Relaxed crystal structures

EuNi12B6 (R-3m), relaxed in r2SCAN:
{"group": "R-3m", "cell": {"a": 9.476, "c": 7.35}, "sites": [["Eu", "3a", 0, 0, 0], ["Ni", "18g", 0.3684, 0, 0.5], ["Ni", "18h", 0.0902, 0.9098, 0.3685], ["B", "18h", 0.1428, 0.8572, 0.624]]}

NaNi3B2 (P6222), relaxed in r2SCAN:
{"group": "P6_222", "cell": {"a": 4.929, "c": 8.594}, "sites": [["Na", "3a", 0, 0, 0], ["Ni", "3d", 0.5, 0, 0.5], ["Ni", "6f", 0.5, 0, 0.2072], ["B", "6i", 0.3856, 0.7712, 0]]}
